Relaxed structures from a DFT study of one CO molecule on free-standing monolayer h-BN with a ten-atom hole (two fused rings) whose 8 rim atoms each carry one H; the relaxed defect's two sides differ

They can include metastable forms, forms that only their symmetry keeps from distorting, and reference structures, such as a clean host or a free molecule. Many lattices were held, and may come from another functional. Learned potentials proposed many of the starting structures, and made any amorphous part.

A sheet (43 B, 1 C, 8 H, 43 N and 1 O atoms), relaxed in r2SCAN+rVV10:
96
Lattice="14.9898 8.6544 0 -14.9898 8.6544 0 0 0 14" pbc="T T F"
H 1.059 15.253 5.414
H -12.687 8.766 5.512
N 1.931 14.751 5.478
B -11.844 6.838 5.56
N -11.816 8.262 5.564
B 1.881 13.336 5.626
N -10.597 6.118 5.674
B -10.614 9.011 5.705
N 0.622 12.613 5.712
N 3.129 12.612 5.711
B 4.381 13.335 5.731
H -0.627 14.502 5.722
H 2.116 1.944 5.823
N -8.112 6.127 5.837
B -9.36 6.847 5.755
N -9.361 8.292 5.764
B -8.117 9.012 5.839
N -10.614 10.462 5.795
N 1.877 10.452 5.824
B 0.628 11.169 5.803
B 3.127 11.175 5.8
N 5.628 12.615 5.824
B -0.623 13.307 5.768
B 3.153 2.54 5.851
N -6.869 3.966 5.946
N 3.133 3.963 5.94
N 5.627 3.966 5.921
B -8.117 4.686 5.867
B 4.382 4.69 5.941
B -6.868 6.85 5.89
N -6.868 8.292 5.883
N -4.37 8.29 5.95
N 0.628 8.292 5.933
N 3.128 8.293 5.921
B -5.619 9.011 5.92
B -3.121 9.011 5.948
B -0.621 9.01 5.923
B 1.877 9.012 5.893
B 4.376 9.015 5.914
N -8.114 10.456 5.869
N -5.619 10.453 5.927
N -3.12 10.452 5.932
N -0.621 10.452 5.87
N 4.375 10.455 5.864
N 6.872 10.456 5.949
B -9.36 11.179 5.863
B -6.866 11.176 5.918
B -4.37 11.174 5.94
B -1.871 11.169 5.894
B 5.624 11.176 5.878
N -1.865 12.614 5.881
N -4.376 3.969 6.046
B -5.624 4.69 5.981
B 1.878 4.692 5.999
B 6.876 4.687 5.956
N -5.62 6.13 5.951
N -3.122 6.127 6.016
N -0.625 6.133 6.023
N 1.881 6.135 5.979
N 4.378 6.131 5.96
N 6.874 6.129 5.985
N 9.367 6.129 6.027
B -4.37 6.849 5.973
B 8.122 6.85 6.015
B -1.872 6.851 6.002
B 0.628 6.85 5.981
B 3.128 6.853 5.953
B 5.626 6.852 5.968
N -1.872 8.291 5.96
N 5.625 8.293 5.956
N 8.123 8.294 6.024
B 6.874 9.014 5.978
N 9.365 10.459 6.048
B 8.116 11.179 5.981
N -6.867 12.619 5.955
N -4.371 12.613 5.963
B -5.618 13.34 5.985
B -3.123 13.336 5.964
N -3.167 14.752 6.046
N -3.134 1.809 6.141
B -4.386 2.533 6.079
H 0.627 3.017 6.097
N -1.876 3.955 6.105
N 0.629 4.023 6.072
B -3.124 4.687 6.058
B -0.621 4.69 6.072
B 10.619 6.847 6.065
N 10.627 8.301 6.105
B 9.369 9.017 6.061
H -2.297 15.258 6.064
H -0.882 1.89 6.205
B -1.894 2.528 6.155
H 12.913 8.474 6.202
B 11.855 9.031 6.154
O 0.684 15.922 8.461
C 1.512 15.154 8.586

A sheet (43 B, 1 C, 8 H, 43 N and 1 O atoms), relaxed in r2SCAN+rVV10:
96
Lattice="14.9898 8.6544 0 -14.9898 8.6544 0 0 0 14" pbc="T T F"
H -12.695 8.761 5.549
N 1.927 14.758 5.531
H 1.059 15.267 5.479
B -11.846 6.842 5.576
N -11.819 8.265 5.565
B 1.881 13.342 5.627
H 2.12 1.945 5.729
B 3.156 2.542 5.745
N -10.598 6.121 5.652
N -8.111 6.129 5.747
B -9.359 6.849 5.696
N -9.36 8.294 5.695
B -10.614 9.012 5.654
B -8.115 9.014 5.742
N -10.611 10.465 5.711
N 1.878 10.454 5.746
B 0.629 11.17 5.731
B 3.128 11.178 5.735
N 0.623 12.614 5.677
N 3.129 12.616 5.683
N 5.628 12.617 5.747
B -0.621 13.307 5.71
B 4.38 13.338 5.691
H -0.622 14.503 5.689
N -6.868 3.967 5.81
N -4.373 3.97 5.844
N 3.137 3.966 5.801
N 5.63 3.968 5.794
B -8.117 4.688 5.768
B -5.622 4.691 5.822
B -3.122 4.687 5.847
B 1.88 4.694 5.83
B 4.384 4.692 5.807
B 6.878 4.689 5.816
N -5.618 6.13 5.809
N -3.12 6.127 5.835
N -0.624 6.133 5.839
N 1.883 6.136 5.827
N 4.38 6.133 5.823
N 6.875 6.131 5.833
N 9.368 6.131 5.844
B -4.369 6.849 5.818
B 10.62 6.848 5.849
B -6.866 6.851 5.776
B -1.87 6.851 5.83
B 0.629 6.851 5.825
B 3.13 6.854 5.819
B 5.627 6.853 5.828
B 8.123 6.852 5.843
N -6.866 8.293 5.771
N -4.368 8.291 5.809
N -1.87 8.291 5.813
N 0.629 8.293 5.803
N 3.129 8.295 5.804
N 5.627 8.295 5.825
N 8.125 8.296 5.847
H 12.916 8.475 5.843
B -5.617 9.012 5.794
B -3.12 9.011 5.808
B -0.62 9.01 5.796
B 1.879 9.013 5.785
B 4.377 9.016 5.802
B 6.875 9.016 5.832
N -8.112 10.458 5.76
N -5.617 10.454 5.799
N -3.119 10.452 5.801
N -0.62 10.452 5.769
N 4.376 10.457 5.773
N 6.873 10.457 5.818
N 9.367 10.46 5.847
B -9.357 11.181 5.755
B -6.864 11.178 5.792
B -4.369 11.174 5.806
B -1.87 11.168 5.78
B 5.624 11.178 5.78
B 8.117 11.181 5.826
N -6.865 12.62 5.815
N -4.371 12.613 5.818
N -1.865 12.613 5.771
B -5.616 13.341 5.828
B -3.123 13.337 5.811
N -3.167 14.754 5.842
H -2.296 15.259 5.835
N -3.13 1.81 5.857
H -0.879 1.889 5.858
B -4.384 2.533 5.852
B -1.89 2.527 5.858
H 0.629 3.017 5.858
N -1.874 3.955 5.858
N 0.63 4.023 5.856
B -0.619 4.69 5.853
N 10.629 8.302 5.855
B 9.371 9.018 5.851
B 11.857 9.032 5.852
C 0.345 16.907 7.472
O 0.01 16.635 8.521

A sheet (43 B, 1 C, 8 H, 43 N and 1 O atoms), relaxed in r2SCAN+rVV10:
96
Lattice="14.9898 8.6544 0 -14.9898 8.6544 0 0 0 14" pbc="T T F"
C -0.543 0.91 5.637
O -14.925 8.681 6.016
H 1.054 15.262 7.327
B -11.85 6.841 7.442
N -11.818 8.265 7.407
H -12.691 8.764 7.351
N 1.923 14.757 7.396
B -10.618 9.014 7.538
B 1.875 13.342 7.528
H 2.109 1.95 7.627
N -10.602 6.121 7.552
B -9.364 6.85 7.618
N -9.365 8.296 7.607
N -10.619 10.467 7.615
N 0.616 12.616 7.603
N 3.123 12.616 7.604
B 4.375 13.338 7.616
H -0.633 14.507 7.612
B 3.148 2.544 7.673
N -8.117 6.13 7.711
N -6.872 8.295 7.742
B -8.121 9.016 7.684
N -8.119 10.461 7.705
N -0.627 10.455 7.748
N 1.871 10.455 7.701
N 4.37 10.458 7.741
B -9.365 11.183 7.692
B 0.622 11.173 7.684
B 3.121 11.179 7.681
N 5.622 12.618 7.71
B -0.629 13.311 7.658
N 3.126 3.966 7.783
N 5.622 3.97 7.756
B -8.122 4.689 7.756
B 4.376 4.693 7.783
B 6.871 4.691 7.806
N -5.625 6.133 7.848
N 1.874 6.136 7.849
N 4.372 6.134 7.812
N 6.868 6.133 7.849
B -6.873 6.853 7.765
B 3.121 6.855 7.813
B 5.62 6.855 7.831
N -4.375 8.294 7.829
N -1.877 8.294 7.849
N 0.622 8.294 7.809
N 3.122 8.296 7.784
N 5.62 8.297 7.83
B -5.624 9.015 7.783
B -3.127 9.014 7.828
B -0.627 9.013 7.803
B 1.871 9.014 7.764
B 4.37 9.017 7.784
N -5.624 10.457 7.781
N -3.126 10.455 7.805
N 6.866 10.459 7.846
B -6.871 11.181 7.764
B -4.376 11.178 7.806
B -1.877 11.172 7.773
B 5.618 11.179 7.764
N -6.872 12.623 7.808
N -4.377 12.617 7.839
N -1.871 12.618 7.767
N -6.875 3.969 7.855
B -5.63 4.694 7.9
B 1.872 4.693 7.874
N -3.128 6.131 7.934
N -0.631 6.135 7.935
N 9.362 6.133 7.926
B -4.376 6.853 7.871
B -1.878 6.854 7.91
B 0.621 6.852 7.867
B 8.116 6.854 7.906
N 8.117 8.298 7.93
B 6.867 9.018 7.87
B 8.109 11.183 7.898
B -5.623 13.344 7.86
B -3.128 13.341 7.858
H 0.624 3.019 8.036
N -4.383 3.974 8.001
N 0.624 4.025 7.991
B -3.132 4.692 8.012
B -0.627 4.693 8.017
B 10.613 6.851 7.999
B 9.361 9.021 8.004
N 9.357 10.463 7.996
N -3.173 14.756 7.968
H -2.302 15.259 8.004
B -4.396 2.538 8.058
N -1.884 3.962 8.097
N 10.619 8.305 8.078
N -3.146 1.816 8.183
B -1.908 2.539 8.222
B 11.841 9.037 8.199
H 12.894 8.478 8.305
H -0.899 1.91 8.363

A sheet (43 B, 8 H and 43 N atoms), relaxed in r2SCAN+rVV10:
94
Lattice="14.9898 8.6544 0 -14.9898 8.6544 0 0 0 14" pbc="T T F"
H -12.693 8.77 6.611
H 1.048 15.262 6.618
B -11.852 6.843 6.694
N -11.821 8.266 6.657
N 1.92 14.759 6.663
H 2.111 1.951 6.843
N -10.604 6.122 6.789
B -9.365 6.851 6.846
N -9.365 8.296 6.834
B -10.618 9.015 6.77
N -10.618 10.467 6.837
N 3.122 12.617 6.843
B 1.873 13.343 6.78
B 3.148 2.545 6.886
N -8.117 6.13 6.932
B -8.121 9.016 6.905
N -8.119 10.461 6.923
N 1.871 10.455 6.936
B -9.365 11.184 6.91
B 0.622 11.172 6.924
B 3.121 11.179 6.914
N 0.615 12.616 6.852
N 5.622 12.619 6.935
B -0.63 13.31 6.903
B 4.374 13.339 6.85
H -0.635 14.505 6.863
N 3.128 3.968 6.986
N 5.622 3.97 6.969
B -8.123 4.69 6.975
B 4.376 4.694 6.993
B 6.871 4.691 7.018
N 4.372 6.135 7.024
B -6.873 6.853 6.983
B 3.122 6.856 7.026
B 5.62 6.855 7.044
N -6.872 8.295 6.961
N -4.376 8.293 7.048
N 0.622 8.294 7.031
N 3.122 8.297 7.004
N 5.62 8.297 7.046
B -5.625 9.015 7.003
B -3.127 9.014 7.05
B -0.627 9.012 7.029
B 1.871 9.015 6.99
B 4.37 9.018 7.005
N -5.624 10.457 7.002
N -3.127 10.454 7.032
N -0.627 10.455 6.984
N 4.37 10.458 6.967
B -6.872 11.18 6.982
B -4.377 11.177 7.029
B -1.877 11.171 7.005
B 5.618 11.18 6.987
N -6.872 12.623 7.023
N -1.872 12.616 7
N -6.875 3.969 7.066
B -5.63 4.694 7.105
B 1.873 4.695 7.067
N -5.625 6.133 7.06
N -3.128 6.13 7.136
N -0.631 6.135 7.131
N 1.875 6.137 7.055
N 6.868 6.133 7.06
N 9.361 6.133 7.129
B -4.376 6.852 7.083
B -1.878 6.853 7.114
B 0.622 6.853 7.075
B 8.115 6.854 7.111
N -1.878 8.294 7.067
N 8.117 8.298 7.134
B 6.867 9.018 7.082
N 6.866 10.459 7.062
B 8.11 11.183 7.106
N -4.378 12.616 7.058
B -5.624 13.344 7.073
B -3.13 13.339 7.077
B -4.393 2.536 7.23
H 0.623 3.019 7.186
N -4.382 3.973 7.188
N -1.882 3.959 7.246
N 0.625 4.025 7.161
B -3.13 4.69 7.193
B -0.626 4.693 7.186
B 10.612 6.85 7.189
N 10.62 8.304 7.248
B 9.362 9.02 7.193
N 9.358 10.462 7.188
N -3.174 14.755 7.172
H -2.304 15.26 7.201
N -3.14 1.813 7.311
B -1.9 2.531 7.321
B 11.847 9.034 7.322
H -0.888 1.894 7.386
H 12.905 8.476 7.389
